Relaxed crystal structures

HfGeSe (P4/nmm), relaxed in PBE:
{"group": "P4/nmm", "origin": 2, "cell": {"a": 3.722, "c": 8.28}, "sites": [["Hf", "2c", 0.25, 0.25, 0.2608], ["Ge", "2a", 0.75, 0.25, 0], ["Se", "2c", 0.25, 0.25, 0.6202]]}

HfCo2Ge2 (I4/mmm), relaxed in PBE:
{"group": "I4/mmm", "cell": {"a": 3.81, "c": 10.032}, "sites": [["Hf", "2a", 0, 0, 0], ["Co", "4d", 0, 0.5, 0.25], ["Ge", "4e", 0, 0, 0.3791]]}

HfCo4Ge2 (P42/mnm), relaxed in PBE:
{"group": "P4_2/mnm", "cell": {"a": 7.057, "c": 3.716}, "sites": [["Hf", "2b", 0, 0, 0.5], ["Co", "8i", 0.0856, 0.3498, 0], ["Ge", "4g", 0.219, 0.781, 0]]}

HfCo4Ge2 (P42/mnm), no spin, relaxed in PBE:
{"group": "P4_2/mnm", "cell": {"a": 7.046, "c": 3.707}, "sites": [["Hf", "2b", 0, 0, 0.5], ["Co", "8i", 0.086, 0.3518, 0], ["Ge", "4g", 0.2196, 0.7804, 0]]}

Hf2BSe (P63/mmc), relaxed in PBE:
{"group": "P6_3/mmc", "cell": {"a": 3.538, "c": 12.572}, "sites": [["Hf", "4f", "1/3", "2/3", 0.0989], ["Se", "2d", "1/3", "2/3", 0.75], ["B", "2a", 0, 0, 0]]}

Hf3GeB4 (P-6m2), relaxed in PBE:
{"group": "P-6m2", "cell": {"a": 3.159, "c": 11.315}, "sites": [["Hf", "1a", 0, 0, 0], ["Hf", "2g", 0, 0, 0.3041], ["B", "2h", "1/3", "2/3", 0.1543], ["B", "2i", "2/3", "1/3", 0.1551], ["Ge", "1d", "1/3", "2/3", 0.5]]}

Hf3Ge2B4 (P-3m1), relaxed in PBE:
{"group": "P-3m1", "cell": {"a": 3.148, "c": 13.643}, "sites": [["Hf", "1a", 0, 0, 0], ["Hf", "2c", 0, 0, 0.2536], ["B", "2d", "1/3", "2/3", 0.128], ["B", "2d", "2/3", "1/3", 0.1288], ["Ge", "2d", "1/3", "2/3", 0.4187]]}

Hf3Ge2B4 (P-6m2), no spin, relaxed in PBE:
{"group": "P-6m2", "cell": {"a": 3.152, "c": 13.724}, "sites": [["Hf", "1a", 0, 0, 0], ["Hf", "2g", 0, 0, 0.252], ["B", "2h", "1/3", "2/3", 0.1271], ["B", "2i", "2/3", "1/3", 0.128], ["Ge", "2h", "1/3", "2/3", 0.4096]]}

Hf3GeB5 (P-6m2), relaxed in PBE:
{"group": "P-6m2", "cell": {"a": 3.151, "c": 24.152}, "sites": [["Hf", "2g", 0, 0, 0.072], ["Hf", "2g", 0, 0, 0.2164], ["Hf", "2g", 0, 0, 0.3592], ["B", "1c", "1/3", "2/3", 0], ["B", "1e", "2/3", "1/3", 0], ["B", "2h", "1/3", "2/3", 0.1442], ["B", "2i", "2/3", "1/3", 0.1444], ["B", "2h", "1/3", "2/3", 0.2886], ["B", "2i", "2/3", "1/3", 0.2892], ["Ge", "2h", "1/3", "2/3", 0.4488]]}

Hf3Ge2B4 (R-3m), no spin, relaxed in PBE:
{"group": "R-3m", "cell": {"a": 3.153, "c": 41.106}, "sites": [["Hf", "3a", 0, 0, 0], ["Hf", "6c", 0, 0, 0.084], ["B", "6c", 0, 0, 0.3757], ["B", "6c", 0, 0, 0.2906], ["Ge", "6c", 0, 0, 0.4699]]}

Hf2Mo3Ge4 (P21/c), relaxed in PBE:
{"group": "P2_1/c", "cell": {"a": 6.873, "b": 6.883, "c": 6.751, "beta": 109.92}, "sites": [["Hf", "4e", 0.3099, 0.168, 0.448], ["Mo", "2a", 0, 0, 0], ["Mo", "4e", 0.2595, 0.8443, 0.7496], ["Ge", "4e", -0.0006, 0.3606, 0.1369], ["Ge", "4e", 0.4101, 0.9573, 0.1475]]}

HfMo4Ge3 (Ima2), relaxed in PBE:
{"group": "Ima2", "cell": {"a": 5.085, "b": 9.971, "c": 10.054}, "sites": [["Hf", "4b", 0.25, 0.2285, 0.079], ["Mo", "4b", 0.25, 0.7666, 0.922], ["Mo", "4b", 0.25, 0.0757, 0.7798], ["Mo", "4b", 0.25, 0.9273, 0.2308], ["Mo", "4a", 0, 0, 0.5021], ["Ge", "4a", 0, 0, 0.9994], ["Ge", "4b", 0.25, 0.6649, 0.1699], ["Ge", "4b", 0.25, 0.3338, 0.8363]]}

Hf3Ge2B4 (Cmmm), no spin, relaxed in PBE:
{"group": "Cmmm", "cell": {"a": 3.531, "b": 22.025, "c": 3.148}, "sites": [["Hf", "2a", 0, 0, 0], ["Hf", "4j", 0, 0.1226, 0.5], ["B", "4j", 0, 0.4577, 0.5], ["B", "4i", 0, 0.4176, 0], ["Ge", "4i", 0, 0.3062, 0]]}

V6GeSe (Pm-3), relaxed in PBE:
{"group": "Pm-3", "cell": {"a": 4.74}, "sites": [["Ge", "1a", 0, 0, 0], ["Se", "1b", 0.5, 0.5, 0.5], ["V", "6f", 0.2512, 0, 0.5]]}

Cr6GeSe (Pm-3), relaxed in PBE:
{"group": "Pm-3", "cell": {"a": 4.583}, "sites": [["Ge", "1a", 0, 0, 0], ["Se", "1b", 0.5, 0.5, 0.5], ["Cr", "6f", 0.2487, 0, 0.5]]}

V2Cr4GeSe (Pmmm), no spin, relaxed in PBE:
{"group": "Pmmm", "cell": {"a": 4.64, "b": 4.614, "c": 4.636}, "sites": [["Ge", "1a", 0, 0, 0], ["Se", "1h", 0.5, 0.5, 0.5], ["V", "2j", 0.2503, 0, 0.5], ["Cr", "2o", 0.5, 0.2519, 0], ["Cr", "2r", 0, 0.5, 0.2449]]}

HfCrGe (Pnma), relaxed in PBE:
{"group": "Pnma", "cell": {"a": 6.719, "b": 3.661, "c": 7.941}, "sites": [["Hf", "4c", 0.0415, 0.25, 0.6695], ["Cr", "4c", 0.1222, 0.25, 0.0543], ["Ge", "4c", 0.2563, 0.25, 0.362]]}
